Relaxed crystal structures

Y3Ti5N8 (R-3m), relaxed in r2SCAN:
{"group": "R-3m", "cell": {"a": 6.305, "c": 15.602}, "sites": [["Y", "9d", 0.5, 0, 0.5], ["Ti", "3a", 0, 0, 0], ["Ti", "3b", 0, 0, 0.5], ["Ti", "9e", 0.5, 0, 0], ["N", "6c", 0, 0, 0.261], ["N", "18h", 0.1596, 0.8404, 0.5907]]}

La3Zr5N8 (R-3m), relaxed in r2SCAN:
{"group": "R-3m", "cell": {"a": 6.735, "c": 17.156}, "sites": [["La", "9d", 0.5, 0, 0.5], ["Zr", "3a", 0, 0, 0], ["Zr", "3b", 0, 0, 0.5], ["Zr", "9e", 0.5, 0, 0], ["N", "6c", 0, 0, 0.2652], ["N", "18h", 0.1598, 0.8402, 0.594]]}
